Relaxed crystal structures

Hg3In2Se6 (C2), relaxed in r2SCAN+rVV10:
{"group": "C2", "cell": {"a": 13.332, "b": 5.85, "c": 8.433, "beta": 108.91}, "sites": [["Hg", "2b", 0, 0, 0.5], ["Hg", "4c", 0.835, 0.3841, 0.6869], ["In", "4c", 0.1653, 0.4032, 0.8387], ["Se", "4c", 0.0072, 0.1217, 0.793], ["Se", "4c", 0.1574, 0.6455, 0.5756], ["Se", "4c", 0.8465, 0.6872, 0.9286]]}

Hg3In2Se6 (C2), relaxed in HSEsol:
{"group": "C2", "cell": {"a": 13.344, "b": 5.841, "c": 8.37, "beta": 109.39}, "sites": [["Hg", "2b", 0, 0, 0.5], ["Hg", "4c", 0.842, 0.4299, 0.6877], ["In", "4c", 0.1661, 0.4342, 0.8376], ["Se", "4c", 0.0075, 0.1606, 0.7883], ["Se", "4c", 0.164, 0.6847, 0.5808], ["Se", "4c", 0.8461, 0.7195, 0.9315]]}

Hg3In2Se6 (R3), relaxed in HSEsol:
{"group": "R3", "cell": {"a": 7.307, "c": 20.408}, "sites": [["Hg", "9b", 0.0036, 0.3024, 0], ["In", "3a", 0, 0, 0.166], ["In", "3a", 0, 0, 0.499], ["Se", "3a", 0, 0, 0.2923], ["Se", "3a", 0, 0, 0.6257], ["Se", "3a", 0, 0, 0.936], ["Se", "9b", 0.001, 0.3218, 0.7945]]}

SrIn2Te2Se2 (Cccm), relaxed in r2SCAN+rVV10:
{"group": "Cccm", "cell": {"a": 6.984, "b": 11.494, "c": 11.385}, "sites": [["Sr", "4a", 0, 0, 0.25], ["In", "8l", 0.0122, 0.263, 0], ["Te", "8l", 0.2348, 0.9342, 0], ["Se", "8k", 0.25, 0.25, 0.1774]]}

SrIn2Te2Se2 (F222), relaxed in r2SCAN+rVV10:
{"group": "F222", "cell": {"a": 11.328, "b": 11.569, "c": 6.919}, "sites": [["Sr", "4a", 0, 0, 0], ["In", "8h", 0.25, 0.25, 0.01], ["Se", "8j", 0.0714, 0.25, 0.25], ["Te", "8i", 0.25, 0.5648, 0.25]]}

BaIn2Te2Se2 (F222), relaxed in r2SCAN+rVV10:
{"group": "F222", "cell": {"a": 11.824, "b": 11.749, "c": 6.951}, "sites": [["Ba", "4a", 0, 0, 0], ["In", "8h", 0.25, 0.25, 0.0104], ["Se", "8j", 0.0788, 0.25, 0.25], ["Te", "8i", 0.25, 0.5683, 0.25]]}
